Relaxed structures: P63/mmc PdTe(10-10) on F-43m BAs(110)

2 cells of PdTe(10-10) on 3 of BAs(110), with [0001] along [1-1-2]; the film is strained by +2.6% and −0.7% in the plane and −1.0% along its normal. The learned potential PET-MAD placed the film on the substrate, for up to three pairs of terminations. DFT then relaxed up to 6 Å on each side of the interface, with the rest of the substrate held and the rest of the film rigid, and the same atoms of each slab alone.

The interface (42 As, 42 B, 16 Pd and 16 Te atoms), relaxed in r2SCAN+rVV10:
116
Lattice="3.3803 4.7805 0 -6.7606 4.7805 0 0 0 50.4" pbc="T T F"
As -0.003 1.116 6.859
As -3.384 5.897 6.859
As -0.003 5.897 6.859
B -1.693 2.119 7.385
B -5.073 6.899 7.385
B -1.693 6.899 7.385
As -5.071 3.611 8.7
As -1.69 3.611 8.7
As 1.69 3.611 8.7
B -3.381 4.776 8.685
B -0.001 4.776 8.685
B -3.381 9.556 8.685
As 0.003 1.188 10.386
B -1.688 2.383 10.403
As -3.378 5.969 10.386
As 0.003 5.969 10.386
B -5.068 7.164 10.403
B -1.688 7.164 10.403
B 0 0 12.078
As -5.07 3.585 12.078
As -1.69 3.585 12.078
As 1.69 3.585 12.078
B -3.38 4.78 12.078
B 0 4.78 12.078
As 0 1.195 13.768
B -1.69 2.39 13.768
B 1.69 2.39 13.768
As -3.38 5.976 13.768
As 0 5.976 13.768
B -1.69 7.171 13.768
B 0 0 15.458
As -5.07 3.585 15.458
As -1.69 3.585 15.458
As 1.69 3.585 15.458
B -3.38 4.78 15.458
B 0 4.78 15.458
As 0 1.195 17.149
B -1.69 2.39 17.149
B 1.69 2.39 17.149
As -3.38 5.976 17.149
As 0 5.976 17.149
B -1.69 7.171 17.149
B 0 0 18.839
As -5.07 3.585 18.839
As -1.69 3.585 18.839
As 1.69 3.585 18.839
B -3.38 4.78 18.839
B 0 4.78 18.839
As 0 1.195 20.529
B -1.69 2.39 20.529
B 1.69 2.39 20.529
As -3.38 5.976 20.529
As 0 5.976 20.529
B -1.69 7.171 20.529
B 0 0 22.219
As -5.07 3.585 22.219
As -1.69 3.585 22.219
As 1.69 3.585 22.219
B -3.38 4.78 22.219
B 0 4.78 22.219
As 0 1.195 23.909
B -1.69 2.39 23.909
B 1.69 2.39 23.909
As -3.38 5.976 23.909
As 0 5.976 23.909
B -1.69 7.171 23.909
As -5.054 3.58 25.602
As -1.686 3.583 25.61
As 1.699 3.588 25.578
B -6.757 4.782 25.595
B -3.367 4.77 25.586
B 0.014 4.768 25.603
B -5.056 7.169 27.234
As 0.006 1.22 27.27
B -1.69 2.397 27.321
As 0.041 5.933 27.317
As -3.368 5.985 27.256
B -1.648 7.113 27.274
B -3.35 9.49 28.841
As -5.026 3.576 28.904
As 1.788 3.465 28.979
As -1.708 3.611 29.026
B 0.043 4.675 29.003
B -3.413 4.852 28.96
Pd -3.912 6.398 30.524
Te 0.359 0.723 30.906
Te -0.084 5.782 31.003
Pd -1.485 2.583 31.299
Pd -1.719 7.853 31.31
Te -2.863 4.687 32.231
Te 1.892 2.851 33.034
Pd -0.378 4.202 33.144
Te -1.337 1.617 34.03
Te -1.544 8.189 34.102
Pd -5.586 6.038 35.191
Pd -2.206 3.748 35.349
Pd -0.435 6.066 35.308
Pd -3.907 8.493 35.356
Te 0.318 3.702 36.469
Te -3.062 6.092 36.469
Te -3.062 2.506 37.66
Te -6.443 4.897 37.66
Pd -0.542 2.49 38.845
Pd -3.923 4.881 38.845
Pd 1.165 4.906 38.843
Pd -2.216 7.297 38.843
Te -1.377 4.891 39.961
Te -4.758 7.281 39.961
Te -1.376 1.298 41.331
Te -4.757 3.689 41.331
Pd -2.205 3.712 42.323
Pd -5.585 6.102 42.323
Pd -0.55 6.054 42.325
Pd -3.93 8.444 42.325
Te 0.316 3.687 43.516
Te -3.065 6.077 43.516

The strained slab of P63/mmc PdTe(10-10) alone (16 Pd and 16 Te atoms), relaxed in r2SCAN+rVV10:
32
Lattice="3.3803 4.7805 0 -6.7606 4.7805 0 0 0 25.92" pbc="T T F"
Te -2.969 2.162 6.548
Te -6.349 4.552 6.548
Pd -0.447 2.144 7.715
Pd -3.827 4.534 7.715
Pd 1.27 4.571 7.717
Pd -2.111 6.961 7.717
Te -1.278 4.553 8.699
Te -4.659 6.944 8.699
Te -1.279 0.972 10.074
Te -4.659 3.362 10.074
Pd -2.122 3.367 11.161
Pd -0.437 5.749 11.159
Pd -5.502 5.757 11.161
Pd -3.818 8.14 11.159
Te 0.412 3.365 12.364
Te -2.968 5.755 12.364
Te -2.968 2.17 13.556
Te -6.349 4.56 13.556
Pd -0.448 2.154 14.741
Pd -3.829 4.544 14.741
Pd 1.259 4.569 14.739
Pd -2.121 6.96 14.739
Te -1.283 4.554 15.857
Te -4.663 6.944 15.857
Te -1.282 0.962 17.227
Te -4.662 3.352 17.227
Pd -2.111 3.375 18.219
Pd -0.455 5.717 18.221
Pd -5.491 5.765 18.219
Pd -3.836 8.107 18.221
Te 0.41 3.35 19.412
Te -2.97 5.74 19.412
